Relaxed surfaces of OAsRbBa2 (Pnma)

Miller indices refer to the conventional cell with roughly a = 7.5 Å, b = 10.7 Å, c = 7.5 Å. A slab's termination, or an adsorbate's site, needn't be the most stable one. Unless it was free, the lattice is the bulk crystal's, which may come from another functional.

A (121) slab (12 As, 24 Ba, 12 O and 12 Rb atoms), relaxed in r2SCAN+rVV10 with the first 20 atoms held:
60
Lattice="10.5578 0 0 -0.0099 15.0448 0 0 0 26.5842" pbc="T T F"
Ba 2.516 0.426 11.712
Rb 7.501 3.572 11.719
Ba 2.767 7.941 11.72
Rb 7.485 11.102 11.711
Ba -0.003 5.564 12.896
As 0.11 2.19 13.122
Ba 0.003 12.907 13.079
As 0.239 9.618 13.217
O 2.642 5.783 13.292
O 7.921 5.783 13.292
O 2.637 13.306 13.292
O 7.916 13.306 13.292
As 5.045 1.949 13.367
As 5.174 9.377 13.462
Ba 5.271 13.705 13.505
Ba 5.287 6.003 13.688
Rb 8.356 0.465 14.873
Ba 2.516 3.626 14.864
Rb 8.34 7.995 14.866
Ba 2.767 11.141 14.872
Rb 2.467 6.805 7.954
Rb 2.492 14.339 7.994
Ba 7.79 4.613 8.2
Ba 7.88 12.109 8.244
Ba 5.195 9.337 9.215
O 7.872 2.459 9.273
O 7.785 9.933 9.287
O 2.621 1.703 9.519
Ba 5.192 1.777 9.459
O 2.619 9.212 9.513
Ba 0.058 2.331 9.632
As 10.337 5.835 9.699
As 5.403 6.101 9.746
Ba 0.105 9.69 9.717
As 10.411 13.264 9.811
As 5.464 13.584 9.772
Rb 2.923 4.181 11.01
Rb 2.931 11.688 11.011
Ba 8.042 14.989 11.248
Ba 7.869 7.504 11.256
Ba 7.972 4.063 15.329
Ba 7.79 11.622 15.336
Rb 2.361 7.386 15.575
Rb 2.343 14.923 15.573
As 10.439 5.466 16.838
As 10.367 13.028 16.812
As 5.42 13.348 16.773
Ba 5.179 1.877 16.867
As 5.505 5.732 16.886
Ba 5.226 9.236 16.952
O 2.665 2.355 17.071
Ba 0.092 9.79 17.125
O 2.663 9.864 17.065
O 8.057 1.634 17.297
O 7.97 9.108 17.311
Ba 0.089 2.23 17.369
Ba 7.952 14.503 18.34
Ba 8.051 6.954 18.384
Rb 2.817 4.762 18.63
Rb 2.782 12.273 18.59

A (121) slab (12 As, 24 Ba, 12 O and 12 Rb atoms), relaxed in r2SCAN+rVV10 with the first 20 atoms held:
60
Lattice="10.5578 0 0 -0.0099 15.0448 0 0 0 27.7805" pbc="T T F"
Ba 2.777 0.532 12.318
Rb 7.495 3.693 12.309
Ba 2.516 8.062 12.31
Rb 7.501 11.208 12.317
Ba -0.003 13.2 13.495
Ba 0.013 5.498 13.677
As 0.11 9.826 13.72
As 0.249 2.209 13.816
O 2.647 5.897 13.89
O 7.926 5.897 13.89
O 2.642 13.419 13.89
O 7.921 13.419 13.89
As 5.045 9.584 13.965
As 5.184 1.968 14.061
Ba 5.281 6.296 14.104
Ba 5.287 13.638 14.286
Rb 8.35 0.586 15.464
Ba 2.777 3.732 15.47
Rb 8.356 8.1 15.472
Ba 2.516 11.262 15.462
Rb 8.143 0.457 8.144
Rb 2.424 14.591 8.606
Ba 8.092 4.843 8.775
Ba 7.524 11.858 8.907
Ba 4.931 8.802 9.437
O 8.169 2.586 9.726
O 7.226 9.789 9.941
Ba 5.035 2.356 10.026
Ba 0.304 9.727 10.089
As 5.494 14.069 10.127
O 2.635 1.933 10.168
O 2.649 9.468 10.193
As 10.159 13.342 10.189
As 5.584 5.841 10.393
Ba 0.157 2.577 10.453
As 10.426 6.144 10.451
Rb 2.781 4.552 11.472
Rb 3.219 11.806 11.545
Ba 7.903 7.697 11.821
Ba 7.897 0.114 11.931
Ba 7.954 11.68 15.85
Ba 7.949 4.097 15.959
Rb 2.064 15.033 16.235
Rb 2.513 7.242 16.309
As 5.426 5.649 17.33
Ba 5.137 9.217 17.328
As 10.267 5.952 17.387
O 2.645 2.326 17.587
O 2.658 9.86 17.613
As 5.682 13.497 17.592
Ba 4.989 2.066 17.692
As 10.347 12.77 17.653
O 8.626 2.005 17.839
Ba 0.258 9.438 17.755
O 7.683 9.208 18.055
Ba 0.363 2.991 18.344
Ba 8.317 14.981 18.874
Ba 7.76 6.95 19.006
Rb 2.86 12.248 19.175
Rb 7.709 11.337 19.637

A (120) slab (12 As, 24 Ba, 12 O and 12 Rb atoms), relaxed in r2SCAN+rVV10 with the first 20 atoms held:
60
Lattice="7.462 0 0 0 18.3854 0 0 0 28.3677" pbc="T T F"
Ba 1.779 4.132 12.304
Ba 5.51 13.478 12.414
As 0.243 1.305 13.04
Rb 4.332 1.389 13.1
O 0 5.979 13.095
Rb 3.13 10.569 13.091
O 0 15.171 13.095
As 7.219 10.652 13.151
Ba 1.952 16.865 13.776
Ba 5.683 7.825 13.886
Ba 1.952 7.166 14.481
Ba 5.683 16.512 14.591
As 3.488 4.339 15.217
Rb 6.861 4.423 15.277
O 3.731 9.013 15.272
Rb 0.601 13.603 15.268
As 3.974 13.686 15.328
O 3.731 18.206 15.272
Ba 1.779 1.514 15.953
Ba 5.51 10.86 16.064
Ba 1.187 16.364 8.187
Ba 6.28 7.235 8.264
Rb 4.227 13.979 8.648
Rb 3.251 4.799 8.664
O 7.423 9.159 8.925
O 0.122 18.314 8.883
As 0.029 13.447 9.112
As 7.447 4.336 9.217
Ba 1.847 10.754 9.208
Ba 5.769 1.616 9.38
Ba 1.889 1.22 10.212
Ba 5.703 10.549 10.269
O 3.826 2.917 10.723
O 3.634 12.105 10.72
As 3.291 16.65 10.816
As 4.204 7.587 10.879
Rb 0.834 7.607 11.036
Rb 6.659 16.755 10.99
Ba 1.797 13.733 11.707
Ba 5.525 4.684 11.779
Ba 1.794 10.307 16.589
Ba 5.528 1.258 16.661
Rb 4.565 7.385 17.332
Rb 2.928 16.622 17.377
As 0.473 7.404 17.489
O 7.365 2.886 17.647
O 0.095 12.075 17.644
As 7.022 16.727 17.551
Ba 1.972 4.443 18.099
Ba 5.62 13.771 18.156
Ba 2.038 13.376 18.988
Ba 5.578 4.238 19.16
As 3.716 10.656 19.151
As 3.76 1.545 19.255
O 3.692 5.833 19.443
O 3.853 15.063 19.484
Rb 0.496 1.013 19.72
Rb 6.982 10.192 19.703
Ba 2.549 7.756 20.103
Ba 4.918 17.013 20.181

A (100) slab (8 As, 16 Ba, 8 O and 8 Rb atoms), relaxed in r2SCAN+rVV10 with the first 16 atoms held:
40
Lattice="7.462 0 0 0 10.7181 0 0 0 30.6492" pbc="T T F"
As 0.243 2.68 13.362
Rb 3.13 8.039 13.45
O 3.731 0 13.457
Rb 4.332 2.68 13.465
O 3.731 5.359 13.457
As 7.219 8.039 13.552
Ba 1.779 0.434 15.23
Ba 1.779 4.925 15.23
Ba 5.51 5.793 15.419
Ba 5.51 10.284 15.419
As 3.488 2.68 17.097
O 0 0 17.192
Rb 6.861 2.68 17.2
O 0 5.359 17.192
Rb 0.601 8.039 17.184
As 3.974 8.039 17.287
Ba 5.261 5.404 8.4
Ba 5.261 10.673 8.4
Rb 0.186 2.68 9.412
Rb 0.577 8.039 9.396
As 3.926 2.68 9.776
O 7.187 5.387 9.77
O 7.187 10.69 9.77
As 4.059 8.039 9.91
Ba 2.088 0.315 11.341
Ba 2.088 5.044 11.341
Ba 5.857 5.657 11.897
Ba 5.857 10.42 11.897
Ba 2.126 0.298 18.753
Ba 2.126 5.061 18.753
Ba 5.819 5.674 19.308
Ba 5.819 10.403 19.308
As 0.328 2.68 20.739
O 3.456 0.028 20.879
O 3.456 5.331 20.879
As 0.195 8.039 20.873
Rb 3.917 8.039 21.237
Rb 4.308 2.68 21.253
Ba 1.53 0.045 22.25
Ba 1.53 5.314 22.25

A (001) slab (8 As, 16 Ba, 8 O and 8 Rb atoms), relaxed in r2SCAN+rVV10 with the first 16 atoms held:
40
Lattice="7.469 0 0 0 10.7181 0 0 0 30.651" pbc="T T F"
Rb 3.742 8.039 12.859
As 0.095 2.68 13.217
O 3.735 0 13.46
O 3.735 5.359 13.46
As 7.374 8.039 13.703
Rb 3.727 2.68 14.061
Ba 1.773 5.793 15.239
Ba 1.773 10.284 15.239
Ba 5.507 5.793 15.412
Ba 5.507 10.284 15.412
Rb 7.461 2.68 16.59
As 3.639 8.039 16.948
O 0 0 17.191
O 0 5.359 17.191
As 3.83 2.68 17.434
Rb 0.008 8.039 17.792
Ba 5.339 5.426 8.379
Ba 5.339 10.652 8.379
Rb 0.428 2.68 8.995
As 4.008 8.039 9.578
O 7.24 0.088 9.813
O 7.24 5.271 9.813
As 4.008 2.68 9.867
Rb 0.376 8.039 9.869
Ba 2.052 0.367 11.331
Ba 2.052 4.992 11.331
Ba 5.839 0.339 11.903
Ba 5.839 5.02 11.903
Ba 2.104 0.339 18.748
Ba 2.104 5.02 18.748
Ba 5.786 0.367 19.32
Ba 5.786 4.992 19.32
O 3.506 0.088 20.838
As 0.273 2.68 20.784
O 3.506 5.271 20.838
Rb 4.111 8.039 20.782
As 0.274 8.039 21.074
Rb 4.162 2.68 21.656
Ba 1.605 5.426 22.273
Ba 1.605 10.652 22.273

A (010) slab (4 As, 8 Ba, 4 O and 4 Rb atoms), relaxed in r2SCAN+rVV10:
20
Lattice="7.462 0 0 0 7.469 0 0 0 26.6181" pbc="T T F"
O 3.033 7.443 8.073
Ba 1.974 5.557 8.634
Ba 1.906 1.817 8.652
Rb 4.544 0.007 10.419
Rb 6.828 3.748 10.537
As 3.526 3.677 10.831
As 0.396 7.401 10.777
Ba 1.864 1.809 13.028
Ba 1.983 5.539 13.03
O 0.035 3.734 13.25
O 3.766 0 13.369
Ba 5.595 1.926 13.59
Ba 5.714 5.664 13.588
As 7.257 0.058 15.787
As 4.127 3.803 15.841
Rb 3.097 7.456 16.081
Rb 0.813 3.727 16.199
Ba 5.637 1.918 17.966
Ba 5.705 5.646 17.984
O 6.764 3.761 18.545

A (121) slab (20 As, 40 Ba, 20 O and 20 Rb atoms), relaxed in r2SCAN+rVV10 with the first 36 atoms held:
100
Lattice="10.5578 0 0 -0.0099 15.0448 0 0 0 34.1057" pbc="T T F"
As 5.045 1.949 13.367
As 5.174 9.377 13.462
Ba 5.271 13.705 13.505
Ba 5.287 6.003 13.688
Rb 8.356 0.465 14.873
Ba 2.516 3.626 14.864
Rb 8.34 7.995 14.866
Ba 2.767 11.141 14.872
Ba 8.051 4.236 15.481
Rb 2.211 7.398 15.472
Ba 7.79 11.767 15.473
Rb 2.218 14.912 15.479
Ba 5.281 1.86 16.657
Ba 5.287 9.202 16.84
As 5.384 13.53 16.882
As 5.523 5.914 16.978
O 2.647 2.079 17.053
O 7.926 2.079 17.053
O 2.642 9.601 17.053
O 7.921 9.601 17.053
As 10.319 13.289 17.128
As 10.458 5.672 17.223
Ba -0.003 10 17.266
Ba 0.013 2.298 17.448
Rb 3.066 4.29 18.626
Ba 8.051 7.436 18.633
Rb 3.072 11.805 18.634
Ba 7.79 14.966 18.625
Ba 2.777 0.532 19.242
Rb 7.495 3.693 19.232
Ba 2.516 8.062 19.234
Rb 7.501 11.208 19.24
Ba -0.003 13.2 20.418
Ba 0.013 5.498 20.6
As 0.11 9.826 20.643
As 0.249 2.209 20.739
Rb 2.525 6.79 7.995
Rb 2.53 14.334 8.016
Ba 7.804 4.589 8.326
Ba 7.873 12.1 8.358
O 7.9 2.432 9.395
Ba 5.196 9.335 9.442
O 7.824 9.926 9.395
O 2.628 1.645 9.594
Ba 5.174 1.783 9.62
O 2.634 9.152 9.575
Ba 0.092 2.335 9.666
Ba 0.122 9.679 9.717
As 10.386 5.844 9.795
As 5.412 6.071 9.866
As 10.442 13.29 9.886
As 5.448 13.571 9.877
Rb 2.905 11.618 11.04
Rb 2.903 4.111 11.056
Ba 8.079 0.036 11.252
Ba 7.929 7.574 11.283
Ba 2.448 0.266 11.727
Rb 7.543 3.656 11.821
Ba 2.697 7.803 11.75
Rb 7.557 11.165 11.823
Ba 10.544 5.545 13.002
As 0.07 2.196 13.07
As 0.175 9.598 13.118
Ba 10.537 12.875 13.148
O 2.633 5.693 13.347
O 7.939 5.852 13.315
O 2.62 13.202 13.337
O 7.925 13.378 13.304
O 7.917 5.825 20.802
O 2.664 6 20.769
O 7.903 13.35 20.791
O 2.651 13.51 20.759
As 5.223 1.961 21.036
Ba 5.305 6.327 20.958
As 5.109 9.605 20.988
Ba 5.298 13.658 21.103
Rb 8.308 0.502 22.284
Rb 8.284 8.038 22.282
Ba 2.846 3.892 22.379
Ba 2.587 11.4 22.356
Ba 7.912 11.628 22.822
Ba 7.772 4.122 22.854
Rb 2.391 0.047 23.05
Rb 2.379 7.584 23.066
As 10.394 5.632 24.228
As 5.399 5.912 24.219
As 10.43 13.132 24.24
As 5.455 13.359 24.311
Ba 5.202 1.822 24.439
Ba 5.162 9.524 24.388
Ba 0.119 2.375 24.485
O 2.665 2.513 24.512
O 2.649 10.051 24.531
O 7.951 1.726 24.711
O 8.018 9.277 24.711
Ba 0.088 9.867 24.664
Ba 7.968 7.103 25.748
Ba 8.038 14.614 25.78
Rb 2.753 4.869 26.09
Rb 2.759 12.413 26.111
